Relaxed structures from a DFT study of NH3 adsorbed on amorphous InGaZnO4 with 6.9 OH per nm²

They can include metastable forms and reference structures, such as a clean host or a free molecule. Learned potentials proposed many of the starting structures, and made any amorphous part.

A slab (Ga12H17In12NO55Zn12), relaxed in r2SCAN+rVV10 with the first 49 atoms held:
109
Lattice="10.829 0 0 0.3179 10.7511 0 0 0 29" pbc="T T F"
H 6.159 1.301 5.038
H 9.985 6.903 5
O 6.706 1.677 5.732
H 1.831 8.44 5.737
O 10.09 6.826 5.95
H 6.772 5.285 6.134
O 8.868 9.608 6.05
O 2.513 8.651 6.381
H 3.297 10.146 6.561
Zn 3.717 7.121 6.902
Zn 6.086 3.032 7.03
O 6.423 4.947 6.963
O 2.601 5.678 7.016
In 7.698 0.346 7.124
Zn 0.766 6.134 7.088
Ga 9.493 8.29 7.071
O 3.888 10.652 7.162
O 5.386 7.717 7.442
O 4.489 2.702 8.114
O 0.259 7.92 8.051
O 1.716 3.176 8.243
Zn 1.709 9.127 8.236
Ga 4.83 9.322 8.173
O 7.258 2.042 8.269
In 2.622 1.39 8.402
H 9.552 5.044 8.396
O 10.501 5.272 8.447
O 8.415 7.617 8.45
O 6.345 10.305 8.376
In 3.377 4.463 8.578
In 6.727 6.307 8.645
O 9.246 10.389 8.787
O 0.994 0.127 8.881
O 3.435 8.629 9.243
In 5.629 1.426 9.6
O 8.09 4.944 9.619
O 4.987 5.459 9.582
Ga 10.218 0.599 9.681
O 9.913 2.411 9.734
Zn 8.079 2.971 9.749
In 10.23 7.105 9.838
In 7.68 9.351 9.783
In 0.573 3.853 9.89
O 3.678 0.929 10.12
O 2.184 5.177 10.183
Zn 4.381 7.154 10.381
O 6.287 7.765 10.385
O 6.467 2.804 10.964
Zn 2.419 8.977 10.968
O 0.572 8.491 10.885
O 6.607 0.086 10.979
O 1.534 2.353 11.101
O 10.378 5.51 11.206
Zn 5.685 4.582 11.296
O 9.968 0.336 11.524
Ga 8.672 4.919 11.492
O 8.775 8.319 11.46
Ga 2.902 1.192 11.86
O 3.32 7.326 11.909
Ga 7.119 7.54 12.061
Ga 10.294 9.332 12.086
O 7.178 5.722 12.214
O 8.871 3.254 12.314
In 2.322 5.435 12.264
O 3.071 10.098 12.317
In 10.747 2.194 12.428
In 6.601 1.323 12.579
O 4.256 4.609 12.644
O 4.464 1.628 12.864
Zn 4.146 8.624 13.134
O 6.056 8.491 13.201
O 1.646 1.331 13.424
O 1.015 4.087 13.506
Ga 4.712 3.226 13.733
O 1.339 6.641 13.79
O 10.845 9.613 13.83
O 6.572 2.99 13.951
O 7.477 0.114 14.089
Ga 8.431 3.348 14.224
Zn 1.948 10.293 14.162
H 1.892 7.304 14.255
O 9.185 5.043 14.4
O 9.894 2.116 14.475
Ga 7.019 9.269 14.578
Zn 9.313 0.313 14.687
Ga 0.249 5.391 14.695
O 8.383 8.041 14.66
O 2.968 8.692 14.731
In 1.464 2.548 15.063
O 3.604 3.188 15.258
Zn 10.339 8.465 15.304
Ga 8.563 6.415 15.477
H 3.475 8.8 15.545
H 3.581 4.032 15.723
O 1.489 0.672 16.012
O 10.368 6.696 15.963
O 5.922 9.289 16.031
O 0.981 4.307 16.142
H 7.271 2.383 16.316
N 7.936 3.148 16.271
H 5.693 10.179 16.31
O 10.051 10.122 16.381
H 0.702 0.404 16.509
H 7.474 4.004 16.599
O 7.247 5.863 16.587
H 6.648 6.582 16.816
H 8.724 2.938 16.873
H 0.629 4.474 17.02
H 9.364 10.025 17.045

A slab (Ga12H17In12NO55Zn12), relaxed in r2SCAN+rVV10 with the first 49 atoms held:
109
Lattice="10.829 0 0 0.3179 10.7511 0 0 0 29" pbc="T T F"
H 6.159 1.301 5.038
H 9.985 6.903 5
O 6.706 1.677 5.732
H 1.831 8.44 5.737
O 10.09 6.826 5.95
H 6.772 5.285 6.134
O 8.868 9.608 6.05
O 2.513 8.651 6.381
H 3.297 10.146 6.561
Zn 3.717 7.121 6.902
Zn 6.086 3.032 7.03
O 6.423 4.947 6.963
O 2.601 5.678 7.016
In 7.698 0.346 7.124
Zn 0.766 6.134 7.088
Ga 9.493 8.29 7.071
O 3.888 10.652 7.162
O 5.386 7.717 7.442
O 4.489 2.702 8.114
O 0.259 7.92 8.051
O 1.716 3.176 8.243
Zn 1.709 9.127 8.236
Ga 4.83 9.322 8.173
O 7.258 2.042 8.269
In 2.622 1.39 8.402
H 9.552 5.044 8.396
O 10.501 5.272 8.447
O 8.415 7.617 8.45
O 6.345 10.305 8.376
In 3.377 4.463 8.578
In 6.727 6.307 8.645
O 9.246 10.389 8.787
O 0.994 0.127 8.881
O 3.435 8.629 9.243
In 5.629 1.426 9.6
O 8.09 4.944 9.619
O 4.987 5.459 9.582
Ga 10.218 0.599 9.681
O 9.913 2.411 9.734
Zn 8.079 2.971 9.749
In 10.23 7.105 9.838
In 7.68 9.351 9.783
In 0.573 3.853 9.89
O 3.678 0.929 10.12
O 2.184 5.177 10.183
Zn 4.381 7.154 10.381
O 6.287 7.765 10.385
O 6.467 2.804 10.964
Zn 2.419 8.977 10.968
O 0.57 8.502 10.878
O 6.571 0.068 10.987
O 1.556 2.375 11.113
O 10.384 5.543 11.217
Zn 5.61 4.517 11.257
Ga 8.664 4.965 11.441
O 8.767 8.309 11.44
O 9.955 0.336 11.517
Ga 2.936 1.23 11.894
O 3.3 7.31 11.906
Ga 7.125 7.524 12.065
Ga 10.275 9.331 12.071
O 8.937 3.309 12.223
O 7.163 5.696 12.238
In 2.291 5.397 12.265
O 3.108 10.108 12.31
In 10.765 2.168 12.422
O 4.172 4.491 12.545
In 6.479 1.244 12.63
O 4.448 1.729 12.95
Zn 4.134 8.617 13.117
O 6.024 8.382 13.248
O 1.615 1.29 13.42
O 0.939 4.025 13.541
O 10.828 9.582 13.807
Ga 4.771 3.369 13.905
O 1.418 6.507 13.894
O 6.666 2.861 14.033
Ga 8.446 3.305 14.03
O 7.748 10.712 14.046
H 5.913 5.588 14.104
Zn 1.916 10.25 14.145
H 1.922 7.242 14.304
O 9.784 2.054 14.447
O 8.421 7.848 14.514
Ga 7.073 9.105 14.596
Zn 9.224 0.261 14.704
O 9.127 4.862 14.69
O 2.952 8.65 14.72
Ga 0.25 5.294 14.793
N 5.339 5.197 14.854
H 4.541 5.822 14.931
In 1.443 2.467 15.09
Zn 10.334 8.383 15.223
O 3.539 2.994 15.32
Ga 8.577 6.363 15.616
H 3.398 8.766 15.566
H 5.893 5.286 15.714
O 1.391 0.565 15.988
H 3.62 3.636 16.033
O 10.402 6.655 15.977
O 0.969 4.191 16.227
O 6.165 8.97 16.171
O 9.971 10.002 16.335
H 0.599 0.29 16.473
H 5.997 9.816 16.594
O 7.242 6.177 16.806
H 6.814 7.043 16.907
H 0.457 4.224 17.041
H 9.315 9.913 17.032

A slab (Ga12H17In12NO55Zn12), relaxed in r2SCAN+rVV10 with the first 49 atoms held:
109
Lattice="10.829 0 0 0.3179 10.7511 0 0 0 29" pbc="T T F"
H 6.159 1.301 5.038
H 9.985 6.903 5
O 6.706 1.677 5.732
H 1.831 8.44 5.737
O 10.09 6.826 5.95
H 6.772 5.285 6.134
O 8.868 9.608 6.05
O 2.513 8.651 6.381
H 3.297 10.146 6.561
Zn 3.717 7.121 6.902
Zn 6.086 3.032 7.03
O 6.423 4.947 6.963
O 2.601 5.678 7.016
In 7.698 0.346 7.124
Zn 0.766 6.134 7.088
Ga 9.493 8.29 7.071
O 3.888 10.652 7.162
O 5.386 7.717 7.442
O 4.489 2.702 8.114
O 0.259 7.92 8.051
O 1.716 3.176 8.243
Zn 1.709 9.127 8.236
Ga 4.83 9.322 8.173
O 7.258 2.042 8.269
In 2.622 1.39 8.402
H 9.552 5.044 8.396
O 10.501 5.272 8.447
O 8.415 7.617 8.45
O 6.345 10.305 8.376
In 3.377 4.463 8.578
In 6.727 6.307 8.645
O 9.246 10.389 8.787
O 0.994 0.127 8.881
O 3.435 8.629 9.243
In 5.629 1.426 9.6
O 8.09 4.944 9.619
O 4.987 5.459 9.582
Ga 10.218 0.599 9.681
O 9.913 2.411 9.734
Zn 8.079 2.971 9.749
In 10.23 7.105 9.838
In 7.68 9.351 9.783
In 0.573 3.853 9.89
O 3.678 0.929 10.12
O 2.184 5.177 10.183
Zn 4.381 7.154 10.381
O 6.287 7.765 10.385
O 6.467 2.804 10.964
Zn 2.419 8.977 10.968
O 6.627 0.115 10.949
O 0.578 8.472 10.936
O 1.539 2.391 11.209
O 10.401 5.526 11.214
Zn 5.684 4.596 11.284
Ga 8.673 4.974 11.434
O 8.798 8.325 11.374
O 10.034 0.325 11.547
Ga 2.907 1.248 11.848
O 3.273 7.329 11.89
Ga 10.264 9.31 12.123
O 8.902 3.289 12.199
O 7.163 5.707 12.187
Ga 7.172 7.56 12.163
In 2.289 5.431 12.268
O 2.977 10.179 12.283
In 10.747 2.174 12.522
In 6.526 1.311 12.566
O 4.244 4.626 12.64
O 4.425 1.682 12.889
O 5.917 8.683 12.99
Zn 4.064 8.635 13.085
O 0.935 4.108 13.543
O 1.6 1.354 13.644
Ga 4.723 3.282 13.762
O 1.36 6.63 13.819
O 10.779 9.61 13.908
Zn 1.836 10.234 13.928
O 7.404 0.096 14.001
O 6.574 2.98 14.014
Ga 8.374 3.383 14
O 8.108 7.836 13.997
H 1.903 7.282 14.291
Ga 6.962 9.244 14.394
O 9.681 2.128 14.476
O 9.091 4.973 14.511
Ga 10.982 5.454 14.707
Zn 9.171 0.325 14.753
O 3.022 8.858 14.753
In 1.502 2.716 15.174
O 3.639 3.254 15.293
Ga 8.413 6.534 15.265
H 3.679 9.123 15.411
Zn 10.645 8.637 15.673
O 10.181 6.829 15.791
H 3.781 3.994 15.892
O 6.089 9.182 16.002
O 0.975 4.527 16.183
O 7.07 6.314 16.431
O 9.427 10.036 16.395
H 6.056 10.051 16.413
H 6.591 7.146 16.543
O 1.164 1.277 16.618
H 8.542 9.786 16.679
H 2.123 8.641 16.926
H 1.496 10.187 16.891
H 0.283 1.411 16.985
H 0.477 4.568 17.004
N 1.272 9.182 16.999
H 0.89 9.06 17.931
